Relaxed structures from a DFT study of RuCl4 adsorbed on Al-terminated RuAl(100)

They can include metastable forms and reference structures, such as a clean host or a free molecule. Learned potentials proposed many of the starting structures, and made any amorphous part.

A slab (Al48Cl4Ru37), relaxed in rev-vdW-DF2 with the first 48 atoms held:
89
Lattice="10.7907 0 0 -4.1503 9.9606 0 0 0 25" pbc="T T F"
Al 0 0 6
Al 4.15 0.83 6
Al 8.3 1.66 6
Al 1.66 2.49 6
Al 5.81 3.32 6
Al -0.83 4.15 6
Al 3.32 4.98 6
Al 7.471 5.81 6
Al 0.83 6.64 6
Al 4.98 7.471 6
Al -1.66 8.3 6
Al 2.49 9.131 6
Ru 2.075 0.415 7.496
Ru 6.225 1.245 7.496
Ru -0.415 2.075 7.496
Ru 3.735 2.905 7.496
Ru 7.886 3.735 7.496
Ru 1.245 4.565 7.496
Ru 5.395 5.395 7.496
Ru -1.245 6.225 7.496
Ru 2.905 7.056 7.496
Ru 7.055 7.886 7.496
Ru 0.415 8.716 7.496
Ru 4.565 9.546 7.496
Al 0 0 8.993
Al 4.15 0.83 8.993
Al 8.3 1.66 8.993
Al 1.66 2.49 8.993
Al 5.81 3.32 8.993
Al -0.83 4.15 8.993
Al 3.32 4.98 8.993
Al 7.471 5.81 8.993
Al 0.83 6.64 8.993
Al 4.98 7.471 8.993
Al -1.66 8.3 8.993
Al 2.49 9.131 8.993
Ru 2.075 0.415 10.489
Ru 6.225 1.245 10.489
Ru -0.415 2.075 10.489
Ru 3.735 2.905 10.489
Ru 7.886 3.735 10.489
Ru 1.245 4.565 10.489
Ru 5.395 5.395 10.489
Ru -1.245 6.225 10.489
Ru 2.905 7.056 10.489
Ru 7.055 7.886 10.489
Ru 0.415 8.716 10.489
Ru 4.565 9.546 10.489
Al 0.013 0.005 11.991
Al 4.138 0.825 11.991
Al 8.3 1.661 11.972
Al 1.66 2.476 11.991
Al 5.805 3.318 11.968
Al -0.831 4.151 11.972
Al 3.32 4.975 11.968
Al 7.47 5.816 11.968
Al 0.831 6.64 11.972
Al 4.985 7.472 11.968
Al -1.66 8.314 11.991
Al 2.491 9.13 11.972
Ru 6.213 1.243 13.514
Ru -0.401 2.066 13.537
Ru 3.719 2.88 13.532
Ru 7.88 3.739 13.526
Ru 1.248 4.553 13.514
Ru 5.395 5.395 13.512
Ru -1.248 6.238 13.514
Ru 2.911 7.051 13.525
Ru 7.072 7.911 13.531
Ru 0.401 8.725 13.537
Ru 4.578 9.548 13.514
Ru 2.075 0.415 13.566
Al 8.301 1.654 14.781
Al 5.788 3.312 14.784
Al -0.825 4.152 14.781
Al 3.322 4.957 14.784
Al 7.469 5.834 14.784
Al 0.824 6.638 14.781
Al 5.003 7.478 14.784
Al 2.49 9.136 14.78
Al 0 0.003 14.955
Al 4.151 0.827 14.953
Al 1.657 2.49 14.954
Al -1.658 8.301 14.954
Ru 2.067 0.415 16.826
Cl 4.394 0.879 17.222
Cl 1.603 2.74 17.224
Cl -1.615 8.05 17.223
Cl 6.383 9.91 17.225

A slab (Al48Cl4Ru37), relaxed in rev-vdW-DF2 with the first 48 atoms held:
89
Lattice="10.7907 0 0 -4.1503 9.9606 0 0 0 25" pbc="T T F"
Al 0 0 6
Al 4.15 0.83 6
Al 8.3 1.66 6
Al 1.66 2.49 6
Al 5.81 3.32 6
Al -0.83 4.15 6
Al 3.32 4.98 6
Al 7.471 5.81 6
Al 0.83 6.64 6
Al 4.98 7.471 6
Al -1.66 8.3 6
Al 2.49 9.131 6
Ru 2.075 0.415 7.496
Ru 6.225 1.245 7.496
Ru -0.415 2.075 7.496
Ru 3.735 2.905 7.496
Ru 7.886 3.735 7.496
Ru 1.245 4.565 7.496
Ru 5.395 5.395 7.496
Ru -1.245 6.225 7.496
Ru 2.905 7.056 7.496
Ru 7.055 7.886 7.496
Ru 0.415 8.716 7.496
Ru 4.565 9.546 7.496
Al 0 0 8.993
Al 4.15 0.83 8.993
Al 8.3 1.66 8.993
Al 1.66 2.49 8.993
Al 5.81 3.32 8.993
Al -0.83 4.15 8.993
Al 3.32 4.98 8.993
Al 7.471 5.81 8.993
Al 0.83 6.64 8.993
Al 4.98 7.471 8.993
Al -1.66 8.3 8.993
Al 2.49 9.131 8.993
Ru 2.075 0.415 10.489
Ru 6.225 1.245 10.489
Ru -0.415 2.075 10.489
Ru 3.735 2.905 10.489
Ru 7.886 3.735 10.489
Ru 1.245 4.565 10.489
Ru 5.395 5.395 10.489
Ru -1.245 6.225 10.489
Ru 2.905 7.056 10.489
Ru 7.055 7.886 10.489
Ru 0.415 8.716 10.489
Ru 4.565 9.546 10.489
Al 0 0 11.985
Al 4.159 0.801 11.979
Al 8.311 1.653 11.992
Al 1.651 2.477 11.976
Al 5.827 3.309 11.977
Al -0.86 4.147 11.979
Al 3.32 4.98 11.967
Al 7.5 5.814 11.979
Al 0.814 6.651 11.977
Al 4.989 7.484 11.976
Al -1.67 8.307 11.992
Al 2.482 9.16 11.979
Ru 3.739 2.893 13.462
Ru 1.233 4.565 13.463
Ru 5.408 5.396 13.463
Ru 2.901 7.067 13.463
Ru 2.072 0.446 13.557
Ru 6.224 1.276 13.565
Ru -0.386 2.084 13.557
Ru 7.857 3.724 13.565
Ru -1.216 6.236 13.565
Ru 7.026 7.876 13.557
Ru 0.416 8.685 13.565
Ru 4.568 9.515 13.557
Al 0 0 14.813
Al 4.152 0.837 14.795
Al 8.32 1.647 14.807
Al -0.825 4.155 14.795
Al 3.32 4.98 14.8
Al 7.465 5.806 14.795
Al -1.68 8.314 14.807
Al 2.488 9.124 14.795
Al 1.714 2.571 14.956
Al 5.73 3.374 14.964
Al 0.91 6.587 14.964
Al 4.926 7.39 14.956
Ru 3.321 4.98 17.128
Cl 1.978 2.966 17.218
Cl 5.331 3.64 17.224
Cl 1.311 6.32 17.224
Cl 4.663 6.993 17.218
